Relaxed surfaces of Ba3Ti2O7 (Fmm2)

Miller indices refer to the conventional cell with roughly a = 5.7 Å, b = 21.5 Å, c = 5.8 Å. A slab's termination, or an adsorbate's site, needn't be the most stable one. Unless it was free, the lattice is the bulk crystal's, which may come from another functional.

A (010) slab with CO added as an adsorbate (12 Ba, 1 C, 29 O and 8 Ti atoms), relaxed in r2SCAN with the first 20 atoms held:
50
Lattice="8.0683 0 0 -0.0237 8.0683 0 0 0 23.7054" pbc="T T F"
Ba 4.019 0.016 6.718
Ba 8.046 0.017 6.718
O 2.064 1.961 6.674
O 6.099 1.96 6.674
Ba 4.007 4.053 6.718
Ba 8.034 4.054 6.717
O 2.054 5.995 6.674
O 6.086 5.996 6.674
O 0.059 1.981 8.583
O 4.092 1.981 8.583
Ti 1.961 2.067 8.566
Ti 5.995 2.066 8.574
O 2.039 3.965 8.583
O 6.072 3.967 8.582
O 0.047 6.016 8.582
O 4.08 6.015 8.583
Ti 1.949 6.101 8.57
Ti 5.983 6.1 8.576
O 2.028 8 8.584
O 6.06 8.001 8.582
Ba 0.012 0.038 10.622
Ba 4.001 0.042 10.622
O 2.058 1.97 10.595
O 6.094 1.97 10.596
Ba 0.004 4.007 10.622
Ba 3.986 4.005 10.62
O 2.044 5.998 10.591
O 6.085 6.005 10.629
Ti 5.979 6.089 12.488
O 0.064 1.98 12.627
O 4.107 1.981 12.641
O 2.039 3.959 12.626
O 0.033 6.004 12.643
O 4.107 6.004 12.6
Ti 1.934 6.094 12.638
O 2.027 8.002 12.625
Ti 1.954 2.058 12.669
Ti 6.004 2.082 12.692
O 6.085 3.997 12.672
O 6.072 7.956 12.659
O 2.057 1.964 14.548
O 6.119 1.951 14.532
O 2.082 5.987 14.49
Ba 0.027 0 14.597
Ba 0.024 4.059 14.605
Ba 3.969 4.053 14.574
O 6.046 5.99 14.615
Ba 3.976 8.064 14.565
C 5.958 6.052 15.996
O 7.086 6.095 16.54

A (010) slab with CO added as an adsorbate (12 Ba, 1 C, 29 O and 8 Ti atoms), relaxed in r2SCAN with the first 20 atoms held:
50
Lattice="8.0683 0 0 -0.0237 8.0683 0 0 0 23.7054" pbc="T T F"
Ba 4.019 0.016 6.718
Ba 8.046 0.017 6.718
O 2.064 1.961 6.674
O 6.099 1.96 6.674
Ba 4.007 4.053 6.718
Ba 8.034 4.054 6.717
O 2.054 5.995 6.674
O 6.086 5.996 6.674
O 0.059 1.981 8.583
O 4.092 1.981 8.583
Ti 1.961 2.067 8.566
Ti 5.995 2.066 8.574
O 2.039 3.965 8.583
O 6.072 3.967 8.582
O 0.047 6.016 8.582
O 4.08 6.015 8.583
Ti 1.949 6.101 8.57
Ti 5.983 6.1 8.576
O 2.028 8 8.584
O 6.06 8.001 8.582
Ba 4.023 0.008 10.602
Ba 8.058 0.008 10.602
O 2.057 1.968 10.604
O 6.092 1.968 10.602
Ba 4.011 4.042 10.602
Ba 8.047 4.042 10.601
O 2.045 6.003 10.604
O 6.08 6.003 10.6
O 0.059 1.986 12.622
O 4.093 1.982 12.618
Ti 1.958 2.068 12.629
Ti 5.992 2.068 12.633
O 2.038 3.967 12.62
O 6.072 3.968 12.619
O 0.048 6.015 12.622
O 4.081 6.016 12.621
Ti 1.946 6.101 12.632
Ti 5.981 6.101 12.636
O 2.027 8 12.622
O 6.057 8 12.621
Ba 4.011 0.02 14.485
Ba 8.047 0.021 14.49
O 2.07 1.965 14.532
O 6.095 1.964 14.529
Ba 3.999 4.051 14.486
Ba 8.037 4.051 14.485
O 2.055 5.992 14.533
O 6.085 5.992 14.531
C 0.267 7.858 17.886
O 0.45 7.747 18.991

A (010) slab with H2O added as an adsorbate (12 Ba, 2 H, 29 O and 8 Ti atoms), relaxed in r2SCAN with the first 20 atoms held:
51
Lattice="8.0683 0 0 -0.0237 8.0683 0 0 0 23.7054" pbc="T T F"
Ba 4.019 0.016 6.718
Ba 8.046 0.017 6.718
O 2.064 1.961 6.674
O 6.099 1.96 6.674
Ba 4.007 4.053 6.718
Ba 8.034 4.054 6.717
O 2.054 5.995 6.674
O 6.086 5.996 6.674
O 0.059 1.981 8.583
O 4.092 1.981 8.583
Ti 1.961 2.067 8.566
Ti 5.995 2.066 8.574
O 2.039 3.965 8.583
O 6.072 3.967 8.582
O 0.047 6.016 8.582
O 4.08 6.015 8.583
Ti 1.949 6.101 8.57
Ti 5.983 6.1 8.576
O 2.028 8 8.584
O 6.06 8.001 8.582
Ba 4.023 0.006 10.609
O 2.053 1.965 10.597
O 6.1 1.967 10.589
Ba 4.011 4.043 10.607
Ba 8.047 4.052 10.607
O 2.043 6.004 10.614
O 6.079 6.004 10.612
Ba 8.034 8.065 10.607
O 0.051 1.977 12.598
O 4.101 1.987 12.581
Ti 1.942 2.069 12.607
Ti 6.011 2.068 12.609
O 2.028 3.966 12.613
O 6.082 3.971 12.616
O 4.081 6.01 12.634
Ti 1.953 6.101 12.644
Ti 5.965 6.098 12.645
O 2.022 7.994 12.621
O 6.064 7.994 12.619
O 0.055 6.015 12.654
Ba 8.049 0.016 14.513
Ba 4.018 0.108 14.493
O 2.05 1.965 14.502
O 6.103 1.965 14.502
Ba 4.005 3.939 14.483
Ba 8.037 4.049 14.515
O 2.063 5.992 14.57
O 6.069 6 14.568
H 3.223 6.035 15.838
H 4.845 6.039 15.87
O 4.027 6.043 16.444

A (010) slab with H2O added as an adsorbate (12 Ba, 2 H, 29 O and 8 Ti atoms), relaxed in r2SCAN with the first 20 atoms held:
51
Lattice="8.0683 0 0 -0.0237 8.0683 0 0 0 23.7054" pbc="T T F"
Ba 4.019 0.016 6.718
Ba 8.046 0.017 6.718
O 2.064 1.961 6.674
O 6.099 1.96 6.674
Ba 4.007 4.053 6.718
Ba 8.034 4.054 6.717
O 2.054 5.995 6.674
O 6.086 5.996 6.674
O 0.059 1.981 8.583
O 4.092 1.981 8.583
Ti 1.961 2.067 8.566
Ti 5.995 2.066 8.574
O 2.039 3.965 8.583
O 6.072 3.967 8.582
O 0.047 6.016 8.582
O 4.08 6.015 8.583
Ti 1.949 6.101 8.57
Ti 5.983 6.1 8.576
O 2.028 8 8.584
O 6.06 8.001 8.582
Ba 4.044 0.025 10.625
Ba 8.038 0.027 10.621
O 2.062 1.947 10.591
O 6.09 1.968 10.588
Ba 4.046 4.023 10.613
Ba 8.015 4.022 10.612
O 2.043 6.031 10.643
O 6.08 6 10.593
Ti 1.947 6.081 12.52
O 0.06 1.983 12.616
O 4.096 1.979 12.617
Ti 1.967 2.093 12.638
O 2.048 3.997 12.579
O 6.075 3.95 12.626
O 0.078 6.005 12.638
O 6.064 8.002 12.613
Ti 5.999 2.044 12.658
O 4.07 6.007 12.657
Ti 5.969 6.121 12.678
O 2.036 7.95 12.714
O 6.093 1.953 14.541
O 2.071 2.064 14.478
Ba 4.047 4.008 14.519
Ba 8.024 4.017 14.51
O 6.104 5.995 14.531
Ba 0.015 0.049 14.608
Ba 3.977 0.064 14.629
O 2.041 5.757 14.665
H 2.011 6.367 15.46
O 1.997 7.622 16.452
H 1.96 7.43 17.391

A (010) slab (12 Ba, 28 O and 8 Ti atoms), relaxed in r2SCAN with the first 20 atoms held:
48
Lattice="8.0683 0 0 -0.0237 8.0683 0 0 0 23.7054" pbc="T T F"
Ba 4.019 0.016 6.718
Ba 8.046 0.017 6.718
O 2.064 1.961 6.674
O 6.099 1.96 6.674
Ba 4.007 4.053 6.718
Ba 8.034 4.054 6.717
O 2.054 5.995 6.674
O 6.086 5.996 6.674
O 0.059 1.981 8.583
O 4.092 1.981 8.583
Ti 1.961 2.067 8.566
Ti 5.995 2.066 8.574
O 2.039 3.965 8.583
O 6.072 3.967 8.582
O 0.047 6.016 8.582
O 4.08 6.015 8.583
Ti 1.949 6.101 8.57
Ti 5.983 6.1 8.576
O 2.028 8 8.584
O 6.06 8.001 8.582
Ba 4.023 0.008 10.604
Ba 8.059 0.009 10.603
O 2.057 1.968 10.606
O 6.091 1.969 10.6
Ba 4.012 4.042 10.603
Ba 8.047 4.042 10.602
O 2.045 6.003 10.603
O 6.08 6.003 10.6
O 0.059 1.982 12.624
O 4.095 1.981 12.623
Ti 1.96 2.066 12.631
Ti 5.994 2.067 12.636
O 2.039 3.967 12.622
O 6.073 3.967 12.622
O 0.049 6.016 12.624
O 4.084 6.016 12.622
Ti 1.946 6.099 12.634
Ti 5.981 6.1 12.637
O 2.026 8 12.625
O 6.061 8 12.624
Ba 4.012 0.019 14.488
Ba 8.05 0.02 14.488
O 2.067 1.961 14.531
O 6.101 1.962 14.531
Ba 4.001 4.051 14.488
Ba 8.038 4.052 14.488
O 2.057 5.993 14.531
O 6.089 5.993 14.531
